Relaxed point defects in GeNb2Te4 (P21/c)

Each is one defect in a periodic cell, named by the atoms that it adds and removes. Nearby atoms may have rearranged, and its site needn't be the most stable one. Unless it was free, the lattice is the bulk crystal's, which may come from another functional.

One Ge vacancy (Ge7Nb16Te32), relaxed in r2SCAN+rVV10:
55
Lattice="3.7939 0 -12.4108 9.4324 -7.9423 -6.1613 -9.4324 -7.9423 6.1613" pbc="T T T"
Te 10.053 -7.061 -14.673
Te 6.143 -7.002 -13.623
Te 5.997 -10.979 -13.209
Te 5.944 -2.943 -13.123
Nb 3.59 -10.686 -11.769
Nb 3.554 -2.694 -11.628
Te 8.971 -8.827 -11.173
Te 5.183 -12.932 -10.613
Te 5.196 -4.905 -10.512
Te 5.055 -8.887 -10.097
Nb 3.055 -6.697 -9.966
Nb 3.032 -14.674 -9.91
Ge 2.853 -11.951 -9.341
Ge 2.844 -3.981 -9.276
Nb 2.644 -9.224 -8.659
Nb 2.637 -1.29 -8.625
Te 8.213 -7.061 -8.451
Te 0.641 -7.033 -8.528
Te 0.496 -11.003 -8.112
Te 0.484 -3.067 -8.061
Te -3.339 -7.056 -7.467
Te 4.254 -7.043 -7.425
Te 4.107 -11.004 -7.007
Te 4.107 -3.062 -6.951
Nb 2.105 -13.187 -6.886
Nb 2.101 -5.241 -6.846
Ge 1.897 -7.942 -6.205
Ge 1.897 0 -6.205
Nb 1.693 -10.644 -5.565
Te -0.313 -12.823 -5.46
Nb 1.689 -2.698 -5.525
Te -0.313 -4.881 -5.404
Te -0.46 -8.842 -4.986
Te 7.133 -8.829 -4.943
Te 3.31 -12.818 -4.35
Te 3.297 -4.882 -4.299
Te -4.419 -8.824 -3.96
Te 3.153 -8.851 -3.883
Nb 1.156 -14.595 -3.785
Nb 1.15 -6.661 -3.752
Ge 0.949 -11.904 -3.135
Ge 0.941 -3.934 -3.07
Nb 0.762 -1.21 -2.501
Nb 0.739 -9.187 -2.445
Te -1.261 -6.998 -2.314
Te -1.402 -10.98 -1.899
Te -1.389 -2.952 -1.798
Te -5.177 -7.058 -1.238
Nb 0.24 -13.19 -0.783
Nb 0.204 -5.199 -0.642
Ge 0 -7.942 0
Te -2.15 -12.942 0.712
Te -2.203 -4.905 0.798
Te -2.349 -8.882 1.213
Te -6.259 -8.824 2.262
